Relaxed structures: amorphous As10In6Te76Se8

A learned potential made each cell by melting and quenching, and DFT then relaxed it at 0 K.

A cell of the glass, with its volume free (10 As, 6 In, 8 Se and 76 Te atoms), relaxed in r2SCAN+rVV10:
100
Lattice="15.265 0 0 0 15.265 0 0 0 15.265" pbc="T T T"
Te 15.085 4.227 0.394
Te 14.485 7.004 0.478
Te 4.113 3.26 0.598
Te 14.745 10.574 0.662
Te 4.793 6.557 0.951
Te 10.322 11.956 1.012
Te 11.506 2.409 1.153
Te 15.019 14.868 1.341
Te 8.956 3.482 1.671
Te 6.107 14.979 1.727
Te 12.237 10.146 1.894
Te 8.484 8.554 2.149
As 1.294 7.454 2.412
Te 2.852 12.165 2.422
Te 12.512 6.811 2.507
Te 4.052 8.845 2.46
Te 1.802 4.975 2.769
Te 8.687 14.91 2.753
Te 1.819 0.568 2.864
Te 7.268 6.292 3.13
Te 0.219 11.84 3.287
As 9.657 5.161 3.536
Te 6.54 10.994 3.774
Te 13.221 4.645 4.024
Te 5.508 2.432 4.342
Te 15.22 8.167 4.562
Te 11.637 15.095 4.571
In 8.108 1.454 4.804
Te 0.88 2.279 4.787
Te 5.626 13.221 5.194
In 4.115 7.977 5.305
Te 12.643 11.278 5.333
Te 10.111 10.222 5.44
As 15.221 5.726 5.521
Te 10.62 7.549 5.597
Te 9.493 3.74 5.738
As 6.071 4.622 5.728
Se 3.842 5.421 5.826
Te 1.265 13.097 5.829
Te 6.554 9.182 6.018
Te 12.359 1.896 6.245
As 10.051 13.671 6.174
Te 3.612 11.907 6.57
Te 14.901 0.603 6.665
Se 2.025 8.496 6.863
Se 8.5 0.012 7.021
Te 6.142 2.915 7.769
As 11.976 5.14 7.818
Se 13.053 12.005 7.755
Te 14.234 6.452 7.921
Te 3.304 0.003 7.986
As 11.589 13.901 8.136
Te 8.311 11.425 8.234
Te 10.152 7.017 8.345
Te 3.147 2.801 8.351
Te 5.963 7.065 8.429
Te 10.097 1.895 9.02
Te 3.312 8.728 9.156
Te 0.369 2.479 9.438
Te 5.769 14.586 9.442
Te 0.948 10.302 9.698
Te 6.006 11.809 9.712
Te 9.927 12.973 9.954
Te 11.988 3.773 10.065
Te 6.839 4.396 10.051
Te 1.995 6.229 10.408
Te 12.075 9.474 10.358
In 1.752 0.057 10.503
Te 7.019 8.615 10.496
Te 14.869 13.495 10.656
Te 8.089 1.942 10.954
Te 12.706 15.069 11.255
Te 11.151 7.054 11.402
Se 3.119 12.842 11.745
Se 3.576 1.61 11.773
Te 0.758 3.973 11.801
As 3.894 5.973 12.229
Te 4.846 8.425 12.324
Te 0.688 9.651 12.362
In 4.875 14.684 12.439
Te 13.264 10.516 12.623
Te 9.58 4.459 13.105
Te 7.519 14.209 13.148
Te 7.722 10.353 13.298
Te 13.362 4.959 13.439
Te 10.328 11.982 13.512
As 1.809 13.212 13.759
Te 10.561 1.652 13.934
Se 7.335 5.537 13.888
Te 12.255 14.285 13.888
Te 10.964 7.919 14.124
In 2.494 1.724 14.172
Te 14.99 1.322 14.348
Te 2.668 7.078 14.354
In 8.112 7.911 14.677
Se 3.454 14.583 14.899
Te 6.242 1.732 15.003
As 11.165 5.407 15.012
Te 2.498 11.026 15.16
Te 6.723 12.486 15.155

A cell of the glass, with its volume free (10 As, 6 In, 8 Se and 76 Te atoms), relaxed in r2SCAN+rVV10:
100
Lattice="15.1495 0 0 0 15.1495 0 0 0 15.1495" pbc="T T T"
Te 12.095 7.131 0.123
Te 14.574 2.268 0.274
Se 4.763 3.707 0.414
Te 10.236 3.595 0.454
Te 4.068 10.412 0.56
Se 7.124 12.756 0.654
Te 0.556 8.749 0.772
Te 9.103 7.517 0.969
Te 2.21 12.437 0.984
Te 11.534 0.79 1.079
In 7.308 1.016 1.071
Te 6.196 7.783 1.402
Te 13.257 13.547 1.374
Te 4.675 0.251 1.661
Te 7.769 3.758 1.811
Te 1.398 6.257 1.851
Te 13.285 9.253 2.005
Te 13.568 4.908 2.748
Te 9.405 15.127 2.774
Te 10.817 4.919 3.174
In 1.997 10.177 3.159
Te 14.76 14.947 3.2
Te 1.721 3.087 3.319
As 5.249 12.278 3.38
Te 3.259 7.468 3.605
Te 7.027 10.269 3.592
Te 4.132 1.765 3.921
Te 10.728 11.817 4.036
Te 14.514 10.992 4.148
In 9.447 2.531 4.162
Te 5.662 4.508 4.423
As 14.687 7.519 4.737
Te 11.103 9.199 4.892
Se 3.521 11.528 4.881
Te 6.228 14.115 5.075
Te 5.512 8.956 5.519
Te 13.256 14.826 5.496
As 13.865 5.341 5.623
Te 7.137 6.679 5.669
Te 11.901 2.11 5.941
Te 11.312 5.942 5.922
Te 7.39 3.001 6.038
As 13.542 9.325 5.991
Te 1.163 3.056 6.107
Te 1.763 7.72 6.139
Te 10.098 13.34 6.267
Te 1.165 0.159 6.691
Te 7.52 12.586 6.974
Te 0.779 12.223 7.098
Te 9.686 1.359 7.808
Te 13.363 12.125 8.117
Te 4.071 3.373 8.157
Te 4.446 6.195 8.158
Te 3.425 0.022 8.322
Se 14.283 5.613 8.376
Se 9.94 10.546 8.352
Te 9.059 8.16 8.589
Te 10.336 4.427 8.793
Te 0.346 7.836 8.89
Te 5.857 9.423 8.912
As 13.488 0.006 9.093
Te 6.995 0.62 9.188
Te 11.561 7.06 9.179
Te 0.679 3.301 9.279
Te 4.58 11.773 9.293
Se 13.461 2.445 9.625
As 6.016 2.992 9.978
As 13.998 10.478 10.022
Te 1.618 11.087 9.959
Te 2.655 6.843 10.182
Te 11.096 14.879 10.28
Te 2.076 0.873 10.707
Te 6.449 5.788 10.825
In 9.823 10.951 10.913
Te 15.041 14.389 11.094
Te 10.013 3.634 11.422
Te 6.098 8.576 11.641
Se 7.957 12.517 11.764
Se 4.885 2.216 11.905
Te 13.046 4.75 11.868
In 6.433 15.143 11.983
Te 9.12 8.4 12.131
Te 12.492 11.13 12.154
Te 12.06 7.71 12.561
Te 1.688 9.893 12.567
Te 2.388 4.62 12.651
Te 12.05 13.889 12.752
Te 7.922 4.948 13.045
Te 0.095 6.01 13.205
Te 4.346 13.652 13.174
Te 12.778 2.343 13.401
Te 8.567 0.839 13.671
In 9.148 13.196 14.012
Te 0.328 11.747 14.097
As 5.847 11.685 14.093
Te 1.752 1.029 14.496
Te 5.304 6.012 14.523
As 8.622 9.546 14.571
As 2.37 3.563 15.077
Te 10.673 11.066 15.124

A cell of the glass, with its volume free (10 As, 6 In, 8 Se and 76 Te atoms), relaxed in r2SCAN+rVV10:
100
Lattice="15.0969 0 0 0 15.0969 0 0 0 15.0969" pbc="T T T"
Te 2.473 6.25 0.027
Te 13.827 10.945 0.005
As 8.102 13.318 0.398
Te 11.415 7.648 0.918
Te 2.832 1.157 0.975
Te 0.07 7.295 0.968
Te 5.55 13.632 0.979
Te 5.615 1.712 1.13
Te 5.475 4.673 1.383
Te 2.918 9.857 1.419
Te 9.573 0.577 1.641
Te 1.205 3.432 1.836
In 8.399 4.759 1.982
Te 14.386 14.212 2.111
Te 13.215 9.434 2.292
Te 8.881 11.6 2.278
Te 11.636 12.982 2.286
Te 5.946 8.561 2.578
Te 3.035 12.324 2.724
Se 10.841 3.873 2.863
Te 14.878 5.655 3.322
In 12.029 6.148 3.254
As 2.163 0.312 3.546
As 7.703 0.681 3.557
Te 0.375 12.033 3.695
Te 8.094 7.148 3.798
Te 4.26 4.74 4.036
Te 13.522 1.213 4.131
Se 7.588 2.996 4.087
As 0.824 2.333 4.189
Te 6.826 12.549 4.218
Te 2.391 7.66 4.526
Te 4.158 1.318 4.98
Te 4.728 9.081 5.13
Te 9.864 0.159 5.173
Te 10.591 9.724 5.254
In 9.987 3.265 5.355
In 6.554 5.404 5.691
Te 12.585 11.586 5.716
Te 11.839 7.317 5.802
Te 12.762 3.413 6.12
Te 0.689 9.223 6.086
Te 0.771 14.198 6.123
Te 8.701 12.845 6.224
Te 4.966 14.037 6.26
As 2.782 12.569 6.704
Se 8.897 5.016 6.968
Te 0.178 5.295 7.138
Te 2.941 5.396 7.104
Se 5.996 2.756 7.233
Te 5.526 7.278 7.609
Te 0.848 1.36 7.823
Te 11.429 12.337 8.191
Te 13.138 1.215 8.263
Te 2.33 8.983 8.337
Te 6.791 11.36 8.416
Te 9.937 1.066 8.684
Te 9.191 8.258 8.74
As 4.595 1.799 8.942
In 8.003 3.243 8.901
Te 3.028 12.753 9.334
Te 13.378 13.665 9.536
Te 13.523 8.529 9.654
Te 0.854 10.879 9.684
Te 6.622 13.911 9.685
Te 3.333 4.058 9.782
In 14.962 6.073 9.833
Te 10.968 6.228 9.993
Te 5.714 5.829 10.101
Te 5.579 9.954 10.5
Se 6.288 1.686 10.649
Te 1.99 0.288 10.821
Te 7.632 8.054 10.987
Te 13.216 4.186 11.059
Te 9.174 4.471 11.187
Te 8.888 13.445 11.298
Te 9.784 1.03 11.42
Se 1.878 6.75 11.391
Te 11.408 10.702 11.748
As 12.724 8.421 12.165
As 13.8 0.578 12.553
Se 0.786 1.798 12.648
Te 14.721 13.116 12.639
Te 3.729 14.212 12.688
Te 3.845 3.394 12.777
As 1.552 5.033 13.035
Te 6.131 4.766 13.315
Te 15.062 9.171 13.387
Te 13.506 5.451 13.506
Te 5.087 8.139 13.576
Te 7.922 11.196 13.58
Te 3.723 10.551 13.923
As 10.548 10.776 14.197
Te 1.71 13.361 14.437
Te 11.048 3.795 14.494
Te 11.237 13.351 14.617
Se 9.38 5.883 14.793
Te 7.537 8.646 14.822
Te 12.962 1.191 14.929
Te 8.49 2.341 14.873

A cell of the glass, with its volume free (10 As, 6 In, 8 Se and 76 Te atoms), relaxed in r2SCAN+rVV10:
100
Lattice="15.0771 0 0 0 15.0771 0 0 0 15.0771" pbc="T T T"
Te 9.16 0.37 0.041
In 13.49 11.321 0.197
In 9.468 12.587 0.225
Te 8.126 7.442 0.53
Te 9.538 4.989 0.743
As 13.829 6.817 1.015
Te 11.348 1.726 1.099
Te 5.427 4.44 1.112
Te 5.18 9.094 1.194
Te 6.871 12.014 1.247
Te 1.345 3.615 1.265
In 10.495 9.215 1.439
Se 4.105 14.556 1.442
Te 13.667 14.719 1.478
Se 0.38 12.64 1.626
Te 2.794 10.523 1.957
Se 11.736 7.024 2.144
As 1.399 5.939 2.55
Se 12.386 10.871 2.641
Te 7.688 14.747 2.712
Te 13.54 3.898 2.888
Te 10.592 12.72 2.961
As 2.639 14.269 3.3
Te 5.668 3.041 3.547
Se 3.648 5.956 3.453
Te 8.306 2.37 3.581
Te 8.693 10.149 3.607
As 3.77 12.097 3.836
As 7.109 7.853 3.862
Te 14.184 0.495 4.08
Se 11.444 4.361 4.383
As 0.186 5.047 4.553
As 4.113 0.339 4.979
Te 2.017 3.2 4.991
Te 0.959 8.737 4.96
Te 5.273 9.391 5.025
Te 6.316 13.945 5.214
Te 10.484 8.896 5.442
Te 13.671 13.285 5.602
Te 2.052 11.447 5.802
Te 8.409 6.867 5.899
In 3.359 7.199 5.871
As 11.811 2.725 6.096
Te 5.744 5.327 6.28
Te 11.293 14.472 6.557
Te 8.188 1.249 6.67
Te 2.708 14.144 6.888
Te 0.566 1.77 6.956
Te 9.344 12.515 7.104
Te 6.515 10.489 7.23
Te 12.372 6.71 7.252
Te 12.788 10.594 7.272
In 15.001 7.761 7.382
Te 13.776 3.842 7.451
Te 9.758 3.419 7.595
Se 1.753 5.715 7.558
Te 5.194 2.101 8.508
Te 14.987 11.718 8.549
Te 4.934 14.042 8.6
Te 6.347 4.716 8.878
Te 3.353 8.844 8.982
Te 6.525 8.368 9.051
Te 8.317 14.706 9.083
Te 10.785 10.565 9.284
Te 11.747 14.807 9.568
Te 14.505 0.114 9.741
As 2.818 6.289 9.676
Te 9.564 6.434 9.672
Te 0.482 9.213 9.813
As 12.178 6.501 9.873
Te 2.757 2.633 9.963
Te 7.635 10.75 10.667
Te 0.55 6.278 10.932
Te 7.586 1.886 10.981
Te 14.555 2.536 11.022
Te 12.396 8.886 10.971
Te 3.011 14.614 10.958
Te 3.499 11.833 11.288
Te 10.128 2.717 11.881
Te 6.358 6.926 12.054
Te 8.718 13.039 12.134
Te 9.589 5.408 12.248
Te 3.885 3.597 12.349
Te 3.928 8.222 12.525
Te 6.398 14.49 12.724
Te 11.98 14.594 12.661
Te 14.184 12.743 12.758
Te 8.197 8.826 12.996
Te 1.617 10.801 13.107
Te 1.512 0.017 13.437
Te 13.059 2.003 13.505
Te 0.96 4.827 13.75
Te 5.308 12.04 13.795
Te 13.264 5.262 13.992
Te 3.847 1.486 14.271
Se 10.857 10.62 14.269
Te 14.489 8.828 14.443
Te 7.429 3.485 14.637
Te 3.476 7.217 15.046
In 2.595 12.834 15.057

A cell of the glass, with its volume free (10 As, 6 In, 8 Se and 76 Te atoms), relaxed in r2SCAN+rVV10:
100
Lattice="15.0871 0 0 0 15.0871 0 0 0 15.0871" pbc="T T T"
Te 4.458 2.994 0.357
Te 0.821 4.962 0.395
Te 14.45 9.359 0.752
Te 4.726 7.14 0.852
Te 8.407 8.5 1.149
Te 11.248 5.178 1.294
Te 11.116 9.285 1.348
Te 7.99 12.8 1.325
Te 2.678 0.505 1.535
Te 8.877 1.762 1.459
Te 11.885 2.525 1.627
Te 10.29 14.388 1.556
Te 6.701 4.386 1.787
Te 14.794 2.964 2.121
Te 0.181 7.196 2.313
Te 1.286 13.298 2.485
Te 6.113 14.405 2.486
Te 3.105 10.936 2.845
Te 6.93 9.971 3.032
Te 12.763 12.214 2.975
Te 9.092 5.624 3.18
Te 13.678 14.804 3.18
Te 3.783 7.427 3.556
As 6.363 7.551 3.919
Te 3.302 3.947 3.968
Te 2.752 1.232 4.41
Te 14.067 4.456 4.427
Te 6.068 3.704 4.542
Te 11.669 7.744 4.605
Te 9.506 3.412 4.836
Te 14.275 9.079 5.048
Te 1.614 10.98 5.168
Te 6.824 14.567 5.166
Te 8.865 11.337 5.472
Te 12.956 11.491 5.727
Te 11.258 14.235 5.838
Te 14.447 2.11 6.035
Te 4.396 13.766 6.164
Te 9.798 8.88 6.346
Te 6.372 7.964 6.547
Te 5.418 11.135 6.505
Te 3.628 7.692 6.861
Te 12.303 5.735 7.034
Te 11.944 1.607 7.068
Te 0.347 6.172 7.055
Te 0.386 14.249 7.072
Te 9.495 5.012 7.156
Te 2.817 4.022 7.294
As 3.093 10.276 7.299
As 9.516 13.05 7.466
Te 5.335 2.699 7.596
As 2.241 0.141 8.657
Te 14.298 12.306 8.701
Se 8.864 1.779 9.11
Te 6.555 4.645 9.205
Te 0.46 7.954 9.275
Se 13.165 8.827 9.329
Te 12.968 4.18 9.399
Te 10.442 11.459 9.39
Se 6.805 13.669 9.427
Se 2.766 13.189 9.745
Te 6.515 8.842 9.765
Te 2.331 3.68 10.046
Se 9.539 6.217 10.097
As 9.07 14.624 10.07
Te 0.483 1.531 10.182
Se 12.132 0.126 10.297
In 10.277 3.675 10.27
Te 4.482 6.019 10.326
In 7.753 11.293 10.292
In 12.065 6.764 10.535
Te 3.982 9.874 10.674
Te 14.185 13.841 11.051
In 4.795 14.082 11.133
Te 4.712 1.77 11.629
As 0.092 5.401 11.719
Te 1.402 11.016 12.159
Te 10.003 9.052 12.331
As 5.388 8.988 12.683
Te 8.692 14.473 12.727
In 11.252 0.545 12.757
Se 10.787 3.156 12.839
Se 13.174 6.238 12.879
Te 4.407 4.97 13.026
Te 14.808 8.921 12.969
Te 0.411 3.129 13.099
Te 1.855 6.932 13.129
Te 6.988 11.1 13.104
Te 12.574 11.548 13.114
Te 7.35 5.748 13.407
Te 4.694 12.861 13.648
Te 2.11 14.515 13.771
Te 6.249 1.297 13.939
Te 10.052 6.74 13.9
In 8.432 3.201 14.033
Te 13.72 0.32 14.084
As 10.402 10.768 14.383
Te 3.749 9.509 14.831
As 0.958 12.427 14.873
As 13.562 13.012 15.066

A cell of the glass, with its volume free (10 As, 6 In, 8 Se and 76 Te atoms), relaxed in r2SCAN+rVV10:
100
Lattice="15.1305 0 0 0 15.1305 0 0 0 15.1305" pbc="T T T"
Te 2.647 14.069 0.009
Te 15.07 13.496 0.675
Te 14.059 0.962 0.879
Se 8.854 11.847 0.926
Te 0.403 4.469 1.043
Te 2.402 7.4 1.078
Te 13.351 6.358 1.217
Te 3.393 2.433 1.265
Te 10.749 8.261 1.36
As 10.197 13.67 1.485
Te 5.257 10.476 1.713
Te 4.767 4.825 1.876
Te 6.717 7.633 1.942
Te 12.448 12.277 1.972
Te 5.831 14.703 2.05
Te 11.824 4.222 2.272
Te 9.184 6.117 2.316
Te 3.581 12.834 2.374
Te 7.112 3.41 2.464
Te 0.984 11.044 2.752
Te 1.894 8.539 3.571
Te 10.611 1.576 3.732
Te 14.075 1.051 3.799
Te 0.961 4.129 3.767
Te 9.867 10.761 4.207
Te 9.754 13.639 4.171
Te 1.336 14.729 4.334
Te 13.182 13.246 4.474
Te 6.942 14.096 4.533
As 14.585 6.147 4.598
Te 3.455 1.253 4.986
Te 6.792 10.829 4.997
Te 12.331 4.766 5.061
Te 6.709 7.992 5.135
Te 6.578 3.217 5.177
Te 11.839 7.82 5.306
Te 3.96 11.139 5.482
As 8.966 4.305 5.583
Te 2.902 6.007 6.036
Te 12.122 10.644 6.031
Te 9.629 1.832 6.382
In 9.253 7.868 6.47
Te 15.087 10.043 6.553
As 0.455 5.681 6.864
Te 0.027 2.056 7.125
As 2.647 2.492 7.25
Te 0.04 14.354 7.227
Te 4.06 13.042 7.436
Se 8.708 5.493 7.615
Te 8.007 13.523 7.607
Te 10.828 13.996 7.663
Te 7.055 0.865 8.278
Te 14.937 7.91 8.256
Te 11.701 2.112 8.416
Te 9.267 9.956 8.354
Te 12.405 4.816 8.498
As 5.62 6.038 8.539
Te 3.358 7.553 8.674
Se 3.059 0.919 9.048
Te 6.622 9.566 8.968
Se 5.174 3.905 9.386
Te 2.22 4.449 9.919
Te 3.342 11.901 9.867
Te 14.382 14.268 10.032
Te 10.519 6.254 10.076
As 15.071 11.703 10.09
Te 12.634 10.569 10.167
As 1.292 2.012 10.344
In 11.444 13.264 10.396
Te 7.03 7.24 10.483
Te 9.208 3.012 10.634
Te 14.781 5.223 10.797
As 5.783 12.619 10.767
Se 8.748 13.155 10.85
In 8.06 0.528 11.278
Te 3.447 8.686 11.387
Te 5.174 0.086 11.468
Te 7.075 4.14 11.931
Se 0.603 11.849 12.392
Te 11.753 6.685 12.545
Se 9.529 10.112 12.487
Te 0.565 9.259 12.817
Te 13.957 1.044 12.918
Te 12.646 3.628 12.932
Te 3.423 6.315 12.869
Te 1.61 1.697 12.993
In 12.022 10.775 12.952
Te 5.835 11.807 13.229
Te 0.697 6.063 13.307
Te 11.624 13.568 13.322
In 8.707 12.603 13.501
Se 8.014 0.184 14.036
Te 4.712 2.395 13.95
In 9.538 7.956 13.961
As 5.621 14.85 14.073
Te 6.784 7.307 14.18
Te 8.575 4.619 14.42
Te 10.552 2.577 14.558
Te 13.673 9.557 14.805
Te 3.47 9.699 14.932
